Relaxed point defects in Er2ZnS4 (Pnma)

Each is one defect in a periodic cell, named by the atoms that it adds and removes. Nearby atoms may have rearranged, and its site needn't be the most stable one. Unless it was free, the lattice is the bulk crystal's, which may come from another functional.

Ag in place of one Zn atom (AgEr16S32Zn7, charge +2, atomic moments summing to 0.7 μB), relaxed in r2SCAN:
56
Lattice="0 7.7912 -6.2698 0 7.7912 6.2698 13.3718 0 0" pbc="T T T"
S 2.273 7.665 -4.818
S 5.75 5.909 -4.716
S 12.498 5.766 -4.639
S 8.892 7.798 -4.528
S 5.564 9.74 -4.532
Zn 1.254 5.915 -3.693
Er 3.128 9.741 -3.306
Er 10.272 5.893 -3.075
Er 6.62 7.772 -3.013
Er 6.62 11.711 -3.017
Zn 12.118 9.737 -2.603
S 4.521 3.74 -1.752
S 7.89 5.8 -1.711
S 4.283 7.897 -1.655
S 0.945 9.734 -1.694
S 4.281 11.593 -1.668
S 0.855 1.944 -1.545
S 11.086 3.806 -1.514
S 11.119 7.925 -1.502
S 11.126 11.552 -1.504
S 1.233 5.795 -1.437
S 1.229 13.679 -1.438
S 7.31 9.749 -0.861
Zn 5.554 1.944 -0.578
Er 3.616 5.766 -0.126
Er 0.034 7.796 -0.062
Er 0.04 11.676 -0.063
Er 3.612 13.71 -0.128
Er 9.784 1.949 0.042
Er 13.304 3.93 0.023
Ag 3.654 9.744 0.015
Er 13.302 15.544 0.022
Er 9.907 9.744 0.15
Zn 7.932 5.697 0.58
Zn 7.93 13.784 0.58
S 6.22 9.737 0.958
S 12.144 1.946 1.403
S 2.396 7.8 1.429
S 12.269 9.738 1.427
S 2.405 11.668 1.424
S 2.267 4.028 1.458
S 9.062 7.548 1.544
S 9.06 11.93 1.548
S 5.753 5.779 1.552
S 12.495 5.919 1.63
S 8.898 3.892 1.742
Zn 1.256 5.79 2.573
Er 6.838 7.777 2.994
Er 6.831 11.704 2.996
Er 10.273 5.798 3.198
Er 2.935 9.733 3.283
Zn 12.058 9.74 3.696
S 4.53 7.94 4.51
S 7.892 5.889 4.56
S 7.663 9.743 4.626
S 11.082 7.883 4.757

Ag in place of one Zn atom (AgEr32S64Zn15, charge -1), relaxed in r2SCAN:
112
Lattice="0 -7.7912 -12.5397 0 7.7912 -12.5397 13.3718 -7.7912 0" pbc="T T T"
Er 0.002 -0.001 -25.061
Zn 1.226 -1.922 -22.477
Er 6.682 -3.883 -21.927
Zn 12.154 -5.844 -21.369
S 7.898 -1.952 -20.511
S 4.363 -0.065 -20.545
S 4.439 -4.003 -20.391
S 0.941 1.947 -20.39
S 11.128 -7.691 -20.323
S 7.625 -5.842 -20.323
S 11.128 -3.996 -20.324
S 1.185 -1.956 -20.197
Zn 5.465 -5.84 -19.34
Er 9.821 -5.843 -18.776
Er 0.003 -3.898 -18.78
Er 3.555 -1.934 -18.835
Er 0.005 -0.002 -18.787
Er 0.004 3.895 -18.788
Zn 7.907 -1.938 -18.232
S 12.163 -5.844 -17.379
S 2.25 -3.799 -17.257
S 5.744 -1.948 -17.26
S 2.248 -0.103 -17.255
S 12.435 -9.739 -17.175
S 8.934 -7.89 -17.189
S 8.934 -3.795 -17.19
S 5.486 -5.843 -17.059
Zn 1.232 -1.952 -16.204
Er 6.688 -7.797 -15.653
Er 3.134 -5.846 -15.684
Er 6.688 -3.888 -15.655
Er 3.171 1.946 -15.672
Er 10.233 -9.741 -15.632
Er 10.233 -1.946 -15.632
Er 6.671 0.018 -15.649
Zn 12.15 -5.847 -15.097
S 7.896 -9.741 -14.252
S 7.897 -1.945 -14.25
S 11.124 -11.79 -14.055
S 4.441 -7.687 -14.122
S 0.938 -5.845 -14.132
S 7.628 -5.842 -14.052
S 4.438 -3.997 -14.126
S 11.126 -3.999 -14.051
S 4.436 0.092 -14.09
S 11.122 0.1 -14.052
S 0.942 1.946 -14.123
S 4.433 3.809 -14.094
S 11.125 -7.691 -14.049
S 7.628 1.949 -14.024
S 1.21 -1.948 -13.925
S 1.21 5.841 -13.925
Zn 5.464 -5.839 -13.072
Zn 5.458 1.954 -13.063
Er 3.555 -9.723 -12.519
Er 9.812 -5.842 -12.48
Er 0.003 -3.897 -12.521
Er 3.556 -1.963 -12.52
Er 0.002 0 -12.519
Er 9.822 1.948 -12.49
Er 0.002 3.894 -12.521
Zn 7.923 -9.748 -11.975
Zn 7.922 -1.935 -11.972
S 12.17 -13.635 -11.11
S 12.168 -5.844 -11.107
S 5.769 -9.739 -11.01
S 2.231 -7.87 -11.003
S 2.232 -3.816 -11.003
S 5.768 -1.947 -11.009
S 2.243 -0.11 -10.975
S 2.242 4.006 -10.975
S 8.94 -11.594 -10.909
S 12.432 -9.742 -10.915
S 8.935 -7.906 -10.932
S 8.934 -3.779 -10.931
S 12.43 -1.946 -10.917
S 8.94 -0.091 -10.908
S 5.488 -5.843 -10.8
S 5.479 1.949 -10.784
Zn 1.229 -1.975 -9.937
Er 10.234 -9.726 -9.367
Er 3.185 -5.844 -9.357
Er 10.233 -1.959 -9.366
Er 6.68 -0.01 -9.387
Er 3.135 1.947 -9.405
Er 6.671 -7.772 -9.346
Er 6.671 -3.914 -9.346
Zn 12.15 -5.845 -8.826
S 4.362 -3.831 -8.007
S 7.897 -1.942 -7.971
S 7.806 -5.843 -7.934
S 11.145 -7.7 -7.778
S 11.145 -3.989 -7.78
S 4.44 0.111 -7.849
S 0.944 1.946 -7.85
S 1.185 -1.942 -7.656
Ag 5.458 -5.842 -6.901
Er 3.556 -1.963 -6.296
Er 9.811 -5.842 -6.242
Er 0.004 0.001 -6.239
Zn 7.904 -1.953 -5.693
S 12.165 -5.844 -4.842
S 2.249 -3.8 -4.719
S 5.742 -1.945 -4.719
S 2.249 -0.105 -4.714
S 12.435 -9.742 -4.635
S 8.934 -7.889 -4.643
S 8.933 -3.795 -4.646
S 5.482 -5.845 -4.441
Zn 1.232 -1.958 -3.665
Er 6.67 -3.913 -3.113
Zn 12.146 -5.847 -2.564

Sr in place of one Er atom (Er15S32SrZn8, charge +1), relaxed in r2SCAN:
56
Lattice="0 7.7912 -6.2698 0 7.7912 6.2698 13.3718 0 0" pbc="T T T"
S 9.009 7.648 -4.741
S 12.532 5.92 -4.62
S 5.616 9.747 -4.607
S 2.895 7.264 -3.995
Zn 1.232 5.583 -3.586
Er 6.752 7.755 -3.33
Er 6.678 3.871 -3.082
Er 10.261 5.851 -3.105
Sr 3.124 9.978 -3.06
Zn 12.034 9.756 -2.557
S 4.141 7.324 -2.306
S 7.872 5.871 -1.77
S 4.403 3.741 -1.598
S 0.774 9.748 -1.564
S 7.625 9.656 -1.58
S 0.897 1.944 -1.527
S 11.089 3.828 -1.515
S 11.051 7.89 -1.512
S 11.05 11.636 -1.524
S 4.688 11.778 -1.54
S 1.079 5.802 -1.358
S 1.257 13.737 -1.317
Zn 5.449 1.912 -0.581
Zn 5.894 10.353 -0.306
Er 9.749 1.999 0.015
Er 3.448 5.77 -0.044
Er 13.314 7.822 0.009
Er 9.809 9.743 0.041
Er 13.325 11.704 -0.026
Er 3.641 13.576 0.022
Er 13.275 3.921 0.088
Zn 7.877 5.918 0.497
Zn 8.044 13.558 0.488
S 12.116 1.902 1.423
S 12.141 9.783 1.426
S 5.892 13.526 1.421
S 2.138 4.148 1.508
S 8.978 4.065 1.515
S 5.712 5.839 1.455
S 2.262 7.753 1.464
S 2.227 11.665 1.468
S 8.873 7.72 1.594
S 8.962 11.747 1.637
S 12.436 5.915 1.691
S 5.446 9.702 1.751
Zn 1.241 5.996 2.636
Er 6.776 3.883 3.011
Er 10.21 5.858 3.108
Er 6.646 7.737 3.143
Er 3.077 9.71 3.142
Zn 12.136 9.833 3.68
S 7.917 5.816 4.497
S 10.998 7.97 4.642
S 4.389 7.86 4.693
S 7.615 9.691 4.711
Er 13.07 7.791 6.107

Sr in place of one Er atom (Er15S32SrZn8, charge +3), loosely relaxed in r2SCAN:
56
Lattice="0 7.7912 -6.2698 0 7.7912 6.2698 13.3718 0 0" pbc="T T T"
Sr 0.059 7.864 -6.041
S 8.936 7.662 -4.743
S 2.441 7.544 -4.609
S 5.427 9.766 -4.543
S 12.474 5.585 -4.43
Zn 1.438 5.743 -3.616
Er 6.599 7.773 -3.201
Er 6.671 3.883 -3.11
Er 3.125 9.656 -3.13
Er 10.09 5.986 -3.001
Er 6.481 11.696 -3.026
Zn 12.004 9.712 -2.489
S 4.368 3.713 -1.657
S 7.784 5.887 -1.688
S 0.861 9.665 -1.663
S 4.426 7.8 -1.593
S 7.587 9.712 -1.567
S 7.589 1.924 -1.508
S 4.335 11.47 -1.523
S 10.949 3.897 -1.399
S 1.141 5.711 -1.361
S 11.069 7.894 -1.374
S 1.225 13.644 -1.445
S 11.096 11.544 -1.304
Zn 5.396 1.915 -0.546
Zn 5.438 9.612 -0.545
Er 0.166 11.689 -0.131
Er 3.558 5.718 -0.042
Er 0.08 7.729 -0.042
Er 3.608 13.599 -0.036
Er 9.589 9.669 0.098
Er 9.589 2.075 0.157
Er 13.16 3.976 0.193
Zn 7.749 5.97 0.57
Zn 7.943 13.517 0.57
S 11.882 2.087 1.506
S 2.138 3.837 1.477
S 2.294 7.586 1.477
S 2.282 11.696 1.488
S 5.784 13.564 1.49
S 8.643 3.967 1.568
S 5.659 5.874 1.606
S 12.151 9.655 1.638
S 12.391 5.929 1.717
S 9.01 7.589 1.733
S 5.602 9.677 1.714
S 8.989 11.76 1.716
Zn 1.307 5.741 2.563
Er 10.113 5.433 3.04
Er 3.272 9.637 2.973
Zn 12.332 11.497 3.12
Er 6.715 7.741 3.211
S 12.882 8.57 3.315
S 0.727 9.969 4.279
S 7.964 5.772 4.567
S 4.414 7.855 4.668

Sr in place of one Er atom (Er15S32SrZn8, charge +2, atomic moments summing to 0.7 μB), loosely relaxed in r2SCAN:
56
Lattice="0 7.7912 -6.2698 0 7.7912 6.2698 13.3718 0 0" pbc="T T T"
S 9.047 7.635 -4.776
S 12.499 5.912 -4.644
S 5.583 9.725 -4.61
S 2.897 7.093 -3.938
Zn 1.092 5.52 -3.523
Er 6.833 7.764 -3.386
Er 6.69 3.885 -3.114
Er 10.256 5.838 -3.094
Sr 3.113 9.921 -3.062
Zn 12.024 9.744 -2.563
S 4.171 7.137 -2.36
S 7.856 5.885 -1.785
S 4.397 3.783 -1.603
S 0.772 9.732 -1.555
S 7.621 9.66 -1.595
S 4.672 11.734 -1.57
S 0.895 1.949 -1.53
S 11.098 3.836 -1.511
S 11.049 7.882 -1.512
S 11.05 11.63 -1.543
S 1.077 5.794 -1.31
S 1.266 13.745 -1.315
Zn 5.492 1.94 -0.589
Zn 5.921 10.372 -0.292
Er 13.305 11.713 -0.062
Er 3.693 13.599 -0.09
Er 9.756 2.01 0
Er 3.424 5.734 0.048
Er 13.284 7.817 0.033
Er 9.808 9.74 0.035
Er 13.26 3.901 0.113
Zn 7.879 5.921 0.481
Zn 8.066 13.55 0.46
S 12.115 1.873 1.421
S 5.718 5.849 1.45
S 12.148 9.808 1.421
S 5.905 13.546 1.381
S 8.969 4.069 1.498
S 2.257 7.759 1.47
S 2.245 11.739 1.469
S 2.119 4.122 1.561
S 8.873 7.723 1.577
S 8.96 11.741 1.631
S 12.434 5.904 1.705
S 5.429 9.717 1.75
Zn 1.227 6.001 2.647
Er 6.777 3.886 2.986
Er 10.2 5.862 3.098
Er 6.663 7.754 3.119
Er 3.063 9.735 3.136
Zn 12.133 9.84 3.672
S 7.901 5.816 4.475
S 10.986 7.982 4.616
S 4.392 7.916 4.674
S 7.62 9.715 4.694
Er 13.055 7.79 6.076

Sr in place of one Er atom (Er31S64SrZn16, charge -1), relaxed in r2SCAN:
112
Lattice="0 -7.7912 -12.5397 0 7.7912 -12.5397 13.3718 -7.7912 0" pbc="T T T"
Zn 1.222 -2.002 -22.519
Er 6.688 -3.89 -21.953
Zn 12.098 -5.843 -21.384
S 7.923 -1.969 -20.543
S 4.442 -3.997 -20.422
S 11.08 -7.696 -20.337
S 7.615 -5.846 -20.348
S 11.079 -3.99 -20.336
S 4.612 0.015 -20.313
S 0.818 1.949 -20.342
S 1.207 -1.941 -20.232
Zn 5.456 -5.846 -19.372
Er 13.336 -7.789 -18.812
Er 9.796 -5.844 -18.785
Er 0.021 -3.894 -18.819
Er 13.335 -3.896 -18.811
Er 3.566 -1.935 -18.845
Zn 7.903 -1.948 -18.267
S 12.128 -5.843 -17.39
S 2.255 -3.798 -17.278
S 5.749 -1.956 -17.27
S 2.236 -0.096 -17.3
S 12.422 -9.761 -17.209
S 8.929 -7.902 -17.214
S 8.931 -3.789 -17.21
S 5.479 -5.845 -17.091
Zn 1.222 -1.944 -16.253
Er 10.236 -9.739 -15.656
Er 6.688 -7.792 -15.679
Er 3.138 -5.844 -15.691
Er 6.687 -3.896 -15.679
Er 10.236 -1.946 -15.656
Er 6.693 0 -15.68
Er 3.138 1.948 -15.73
Zn 12.128 -5.836 -15.123
S 7.895 -9.742 -14.269
S 7.895 -1.947 -14.268
S 4.44 0.112 -14.167
S 0.935 1.95 -14.18
S 4.441 3.782 -14.167
S 11.121 -11.787 -14.085
S 4.455 -7.684 -14.142
S 11.116 -7.689 -14.077
S 0.941 -5.842 -14.144
S 7.666 -5.843 -14.118
S 4.453 -4.001 -14.143
S 11.114 -3.992 -14.073
S 11.123 0.103 -14.087
S 7.635 1.947 -14.069
S 1.198 -1.925 -13.984
S 1.198 5.823 -13.983
Zn 5.512 -5.841 -13.105
Zn 5.466 1.946 -13.107
Er 3.549 -9.76 -12.585
Er 3.548 -1.927 -12.584
Er -0.001 0.011 -12.565
Er -0.001 3.888 -12.563
Er 9.813 -5.845 -12.51
Er 0.007 -3.872 -12.547
Er 9.835 1.946 -12.52
Er 0.009 7.771 -12.548
Zn 7.922 -9.755 -11.99
Zn 7.921 -1.945 -11.988
S 12.18 -13.634 -11.133
S 2.223 -8.016 -11.093
S 12.167 -5.842 -11.142
S 2.22 -3.669 -11.091
S 5.757 -9.742 -11.025
S 12.42 -9.709 -10.953
S 8.975 -7.92 -10.955
S 8.978 -3.772 -10.951
S 5.757 -1.952 -11.024
S 12.424 -1.973 -10.951
S 2.244 -0.05 -11.04
S 2.246 3.946 -11.04
S 8.942 -11.6 -10.94
S 5.689 -5.844 -10.86
S 8.94 -0.092 -10.944
S 5.492 1.946 -10.826
Zn 1.216 -1.889 -9.98
Er 10.249 -9.742 -9.387
Er 6.726 -7.791 -9.407
Sr 3.128 -5.842 -9.438
Er 6.729 -3.899 -9.404
Er 10.25 -1.943 -9.388
Er 6.687 -0.01 -9.415
Er 3.144 1.948 -9.44
Zn 12.157 -5.839 -8.862
S 7.925 -1.927 -8.003
S 4.44 0.099 -7.884
S 0.95 1.949 -7.888
S 11.145 -7.69 -7.809
S 7.698 -5.846 -7.814
S 11.144 -3.993 -7.807
S 4.613 -3.911 -7.773
S 1.206 -1.954 -7.693
Zn 5.528 -5.844 -6.824
Er 3.565 -1.961 -6.306
Er 0.022 0.001 -6.28
Er 9.845 -5.844 -6.248
Zn 7.903 -1.957 -5.727
S 12.19 -5.842 -4.867
S 2.234 -3.798 -4.76
S 12.422 -9.715 -4.669
S 8.936 -7.894 -4.678
S 8.938 -3.797 -4.675
S 5.75 -1.942 -4.73
S 2.256 -0.096 -4.739
S 5.5 -5.845 -4.538
Zn 1.221 -1.949 -3.713
Er 6.693 -3.898 -3.141
Zn 12.154 -5.84 -2.587

Sr in place of one Er atom (Er31S64SrZn16, atomic moments summing to 0.7 μB), relaxed in r2SCAN:
112
Lattice="0 -7.7912 -12.5397 0 7.7912 -12.5397 13.3718 -7.7912 0" pbc="T T T"
Zn 1.227 -2.006 -22.52
Er 6.691 -3.895 -21.959
Zn 12.094 -5.845 -21.396
S 7.929 -1.97 -20.549
S 4.447 -3.995 -20.428
S 0.817 1.945 -20.355
S 11.087 -7.693 -20.337
S 7.622 -5.843 -20.347
S 11.087 -3.996 -20.337
S 4.626 0.016 -20.315
S 1.215 -1.941 -20.236
Zn 5.46 -5.844 -19.377
Er 13.342 -7.797 -18.81
Er 9.8 -5.845 -18.783
Er 0.03 -3.9 -18.825
Er 13.344 -3.893 -18.811
Er 3.572 -1.943 -18.843
Zn 7.919 -1.949 -18.274
S 12.138 -5.844 -17.399
S 2.261 -3.799 -17.277
S 5.765 -1.952 -17.277
S 2.241 -0.098 -17.305
S 12.434 -9.767 -17.211
S 8.939 -7.905 -17.215
S 8.941 -3.788 -17.212
S 5.485 -5.844 -17.099
Zn 1.231 -1.945 -16.251
Er 10.247 -9.741 -15.659
Er 6.692 -7.788 -15.686
Er 3.148 -5.843 -15.693
Er 6.692 -3.899 -15.686
Er 10.247 -1.945 -15.66
Er 6.702 0.008 -15.687
Er 3.145 1.948 -15.734
Zn 12.137 -5.842 -15.132
S 7.899 -9.741 -14.279
S 7.9 -1.945 -14.279
S 0.943 -5.843 -14.152
S 4.449 0.115 -14.176
S 0.94 1.947 -14.185
S 4.448 3.781 -14.176
S 11.123 -11.792 -14.087
S 4.458 -7.691 -14.146
S 11.126 -7.688 -14.079
S 7.669 -5.843 -14.116
S 4.457 -3.994 -14.146
S 11.125 -3.998 -14.078
S 11.121 0.108 -14.091
S 7.641 1.948 -14.069
S 1.211 -1.933 -13.983
S 1.21 5.827 -13.984
Zn 5.512 -5.842 -13.118
Zn 5.47 1.947 -13.111
Er 3.561 -9.767 -12.588
Er 0.01 -3.875 -12.557
Er 3.561 -1.92 -12.587
Er 0.012 0.007 -12.569
Er 0.012 3.888 -12.57
Er 0.006 7.769 -12.56
Er 9.826 -5.845 -12.519
Er 9.836 1.948 -12.521
Zn 7.937 -9.753 -12.001
Zn 7.941 -1.943 -12.001
S 12.186 -13.636 -11.141
S 2.224 -8.017 -11.097
S 12.179 -5.843 -11.149
S 2.227 -3.667 -11.092
S 5.775 -9.736 -11.03
S 12.432 -9.714 -10.956
S 8.986 -7.921 -10.96
S 8.989 -3.771 -10.956
S 5.778 -1.951 -11.031
S 12.434 -1.973 -10.956
S 2.254 -0.052 -11.041
S 2.254 3.947 -11.041
S 8.95 -11.594 -10.94
S 5.697 -5.844 -10.875
S 8.951 -0.096 -10.943
S 5.493 1.948 -10.833
Zn 1.224 -1.888 -9.979
Er 10.261 -9.743 -9.39
Er 6.743 -7.788 -9.411
Sr 3.141 -5.846 -9.441
Er 6.742 -3.898 -9.412
Er 10.262 -1.943 -9.391
Er 6.693 0 -9.421
Er 3.152 1.947 -9.442
Zn 12.157 -5.842 -8.871
S 7.929 -1.925 -8.01
S 4.448 0.099 -7.888
S 0.952 1.948 -7.901
S 11.148 -7.688 -7.811
S 7.705 -5.843 -7.814
S 11.148 -3.997 -7.811
S 4.62 -3.908 -7.779
S 1.214 -1.955 -7.695
Zn 5.535 -5.838 -6.828
Er 3.571 -1.951 -6.302
Er 0.028 0.004 -6.285
Er 9.853 -5.844 -6.246
Zn 7.921 -1.959 -5.734
S 12.197 -5.843 -4.873
S 2.241 -3.795 -4.764
S 12.434 -9.713 -4.673
S 8.946 -7.897 -4.68
S 8.949 -3.797 -4.675
S 5.765 -1.945 -4.738
S 2.261 -0.093 -4.739
S 5.503 -5.843 -4.547
Zn 1.229 -1.945 -3.713
Er 6.701 -3.904 -3.146
Zn 12.155 -5.839 -2.595

C in place of one S atom (CEr16S31Zn8, atomic moments summing to 1.2 μB), loosely relaxed in r2SCAN:
56
Lattice="0 7.7912 -6.2698 0 7.7912 6.2698 13.3718 0 0" pbc="T T T"
S 2.267 7.7 -4.755
S 12.442 5.842 -4.68
S 8.892 7.7 -4.715
C 5.482 9.739 -4.498
Zn 1.237 5.847 -3.702
Er 6.634 7.866 -3.209
Er 3.222 9.738 -3.206
Er 6.674 3.892 -3.081
Er 10.22 5.866 -3.139
Zn 12.191 9.74 -2.6
S 7.859 5.92 -1.759
S 11.12 3.805 -1.565
S 4.447 7.898 -1.625
S 11.14 7.898 -1.556
S 0.995 9.739 -1.644
S 7.629 9.74 -1.562
S 4.447 11.581 -1.629
S 11.143 11.582 -1.557
S 4.453 3.757 -1.522
S 7.569 1.949 -1.441
S 1.211 5.842 -1.423
S 1.211 13.637 -1.422
Zn 5.473 9.74 -0.552
Zn 5.429 1.953 -0.227
Er 9.82 1.95 -0.018
Er 13.368 3.892 -0.018
Er 3.556 5.845 -0.038
Er 0.024 7.802 -0.021
Er 9.823 9.741 0.006
Er 0.023 11.678 -0.02
Er 3.556 13.63 -0.041
Zn 7.891 5.869 0.526
Zn 7.887 13.611 0.526
S 12.159 1.948 1.391
S 12.17 9.739 1.384
S 2.26 3.988 1.52
S 5.736 5.842 1.536
S 2.264 7.695 1.536
S 2.26 11.785 1.536
S 5.733 13.632 1.537
S 8.899 3.99 1.555
S 12.442 5.85 1.589
S 8.908 7.699 1.607
S 8.911 11.781 1.607
S 5.493 9.739 1.735
Zn 1.235 5.846 2.568
Er 6.639 3.82 3.059
Er 10.22 5.827 3.132
Er 3.162 9.738 3.146
Er 6.673 7.794 3.189
Zn 12.135 9.739 3.662
S 7.859 5.767 4.511
S 0.927 9.737 4.639
S 11.117 7.883 4.707
S 4.458 7.933 4.752
Er 13.368 7.795 6.252

C in place of one S atom (CEr16S31Zn8, charge +2), loosely relaxed in r2SCAN:
56
Lattice="0 7.7912 -6.2698 0 7.7912 6.2698 13.3718 0 0" pbc="T T T"
Er 13.31 7.743 -6.143
S 2.244 7.646 -4.67
S 8.988 7.586 -4.748
S 12.448 5.758 -4.568
S 5.393 9.712 -4.542
Zn 1.245 5.777 -3.639
Er 10.2 5.779 -3.156
Er 6.826 7.804 -3.232
Er 6.697 3.876 -3.115
Er 3.247 9.45 -2.949
Zn 12.115 9.744 -2.587
S 11.005 3.648 -1.651
S 7.898 5.841 -1.736
S 4.699 7.885 -1.603
S 11.088 7.851 -1.591
S 0.934 9.692 -1.621
S 7.667 9.773 -1.569
S 4.369 11.554 -1.643
S 4.47 3.747 -1.505
S 11.134 11.546 -1.483
S 1.244 5.717 -1.348
S 1.147 13.557 -1.216
Zn 5.465 1.814 -0.54
Zn 5.566 9.857 -0.526
Er 13.091 3.854 -0.213
Er 3.711 5.94 -0.199
Er 13.256 7.704 -0.146
Er 9.751 1.866 0.025
Er 9.792 9.687 0.041
Er 3.579 13.608 0.009
Er 13.338 11.58 0.108
Zn 7.913 5.809 0.545
Zn 7.882 13.529 0.515
S 2.567 7.992 1.171
S 12.156 1.99 1.407
S 12.182 9.565 1.418
S 5.728 5.816 1.515
S 5.756 13.618 1.548
S 8.91 3.937 1.581
S 12.433 5.751 1.6
C 2.29 6.386 1.612
S 8.933 7.64 1.613
S 8.906 11.716 1.595
S 2.264 11.753 1.561
S 5.442 9.744 1.741
Zn 0.946 5.966 2.897
Er 6.649 3.882 3.097
Er 6.667 7.764 3.105
Er 10.185 5.764 3.184
Er 3.153 9.858 3.249
Zn 12.128 9.547 3.68
S 7.842 5.809 4.524
S 4.377 7.84 4.627
S 0.909 9.667 4.719
S 7.597 9.68 4.743
S 11.122 7.777 4.786

C in place of one S atom (CEr16S31Zn8, charge +4), loosely relaxed in r2SCAN:
56
Lattice="0 7.7912 -6.2698 0 7.7912 6.2698 13.3718 0 0" pbc="T T T"
S 8.9 7.622 -4.787
S 12.429 5.843 -4.678
S 2.179 7.772 -4.645
S 5.477 9.733 -4.553
Zn 1.195 5.805 -3.708
Er 6.708 7.721 -3.311
Er 10.201 5.853 -3.232
Er 6.924 11.551 -3.187
Er 3.159 9.737 -3.108
Zn 12.064 9.75 -2.631
S 7.823 5.829 -1.791
S 10.924 3.714 -1.694
S 0.906 9.804 -1.722
S 4.485 11.75 -1.695
S 0.882 2.014 -1.589
S 4.38 3.831 -1.614
S 4.494 7.928 -1.648
S 11.09 7.858 -1.584
S 7.689 9.647 -1.596
S 7.542 1.929 -1.507
S 11.074 11.575 -1.549
S 1.181 5.757 -1.41
S 1.223 13.688 -1.409
Zn 5.374 1.997 -0.555
Zn 5.854 9.246 -0.362
Er 3.516 5.972 -0.293
Er 12.994 3.931 -0.235
Er 13.358 7.831 -0.151
Er 13.34 11.715 -0.053
Er 13.325 0.042 0.033
Er 9.768 1.837 -0.043
Er 9.867 9.716 0.046
Er 3.476 13.862 0.103
Zn 8.491 5.885 0.311
Zn 7.885 13.511 0.495
S 12.107 2.019 1.357
S 2.244 7.714 1.431
S 12.216 9.713 1.357
S 2.264 11.83 1.442
S 8.973 4.008 1.492
S 5.724 13.55 1.469
S 12.444 5.848 1.554
S 8.774 7.685 1.615
S 8.898 11.719 1.571
S 5.435 9.618 1.759
S 4.89 5.504 2.084
Zn 0.904 6.465 2.752
C 4.05 4.244 2.911
Er 3.032 9.801 3.071
Er 6.68 11.634 3.089
Er 10.264 5.842 3.179
Er 6.619 7.763 3.333
Zn 12.125 9.694 3.615
S 7.891 5.758 4.496
S 11.139 7.862 4.696
S 4.322 7.967 4.685

C in place of one S atom (CEr16S31Zn8, charge +1, atomic moments summing to 0.6 μB), loosely relaxed in r2SCAN:
56
Lattice="0 7.7912 -6.2698 0 7.7912 6.2698 13.3718 0 0" pbc="T T T"
Er 13.291 7.795 -6.215
S 2.198 7.679 -4.721
S 8.871 7.674 -4.707
S 12.469 5.807 -4.589
S 5.488 9.723 -4.592
Zn 1.27 5.771 -3.613
Er 10.201 5.881 -3.182
Er 6.608 7.781 -3.177
Er 3.125 9.704 -3.244
Er 6.655 3.94 -3.131
Zn 12.145 9.716 -2.565
S 3.95 12.099 -2.403
S 7.889 5.889 -1.77
S 10.976 3.726 -1.645
S 4.397 3.817 -1.558
S 4.382 7.85 -1.593
S 0.949 9.734 -1.629
S 0.896 1.983 -1.537
S 7.617 1.993 -1.546
S 11.139 7.853 -1.525
S 7.549 9.794 -1.549
S 11.121 11.571 -1.531
S 1.1 13.704 -1.368
S 1.276 5.734 -1.304
Zn 5.449 1.97 -0.594
Zn 5.694 9.174 -0.363
Er 13.046 3.927 -0.174
Er 3.453 13.738 -0.069
Er 9.75 1.887 0.029
Er 0.058 7.767 0.016
Er 9.826 9.739 0.006
Er 0.005 11.681 -0.001
Er 3.515 5.639 0.31
Zn 8.04 5.891 0.491
Zn 7.861 13.594 0.501
S 12.123 1.999 1.412
S 5.879 5.955 1.415
S 12.177 9.71 1.397
S 2.284 7.745 1.53
S 2.289 11.79 1.49
S 5.69 13.612 1.463
S 8.95 4 1.566
S 9.002 7.705 1.61
S 8.892 11.783 1.575
S 12.627 5.76 1.693
S 5.466 9.766 1.76
C 2.957 4.315 2.395
Zn 1.502 5.772 2.642
Er 6.678 3.931 2.991
Er 10.304 5.815 3.138
Er 3.089 9.757 3.133
Er 6.732 7.815 3.163
Zn 12.133 9.657 3.663
S 7.887 5.799 4.494
S 4.448 7.915 4.644
S 11.087 7.858 4.754

C in place of one S atom (CEr16S31Zn8, charge +3, atomic moments summing to 0.5 μB), loosely relaxed in r2SCAN:
56
Lattice="0 7.7912 -6.2698 0 7.7912 6.2698 13.3718 0 0" pbc="T T T"
Er 13.327 7.834 -6.221
S 8.901 7.596 -4.777
S 12.444 5.845 -4.651
S 2.184 7.804 -4.654
S 5.519 9.622 -4.597
Zn 1.221 5.859 -3.677
Er 6.712 7.701 -3.262
Er 10.206 5.839 -3.23
Er 3.222 9.838 -3.157
Er 6.767 11.549 -3.207
Zn 12.116 9.753 -2.618
S 7.845 5.787 -1.783
S 10.92 3.705 -1.681
S 4.468 7.961 -1.654
S 0.944 9.803 -1.7
S 4.46 11.818 -1.655
S 0.877 2.016 -1.583
S 4.404 3.842 -1.593
S 11.112 7.855 -1.592
S 7.688 9.657 -1.609
S 11.094 11.567 -1.533
S 1.209 5.755 -1.373
S 1.207 13.694 -1.395
Zn 5.399 1.979 -0.583
Zn 5.747 9.46 -0.464
Er 12.989 3.935 -0.226
Er 3.562 6.006 -0.239
Er 0 7.833 -0.137
Er 9.742 1.827 -0.029
Er 9.848 9.696 0.027
Er 13.356 11.71 -0.033
Er 3.495 13.849 0.083
Zn 8.47 5.811 0.335
Zn 7.862 13.506 0.482
S 12.101 2.021 1.365
S 2.237 7.744 1.447
S 12.199 9.71 1.362
S 8.945 3.958 1.538
S 2.255 11.856 1.48
S 5.722 13.531 1.5
S 12.444 5.847 1.573
S 8.786 7.647 1.597
S 8.903 11.715 1.558
S 5.418 9.642 1.719
S 5 5.537 2.019
Zn 0.928 6.454 2.754
C 4.063 4.28 2.879
Er 3.048 9.83 3.085
Er 6.687 11.598 3.091
Er 10.226 5.81 3.192
Er 6.561 7.705 3.242
Zn 12.116 9.672 3.624
S 7.857 5.748 4.484
S 11.13 7.845 4.707
S 4.306 7.971 4.664
S 7.555 9.65 4.713
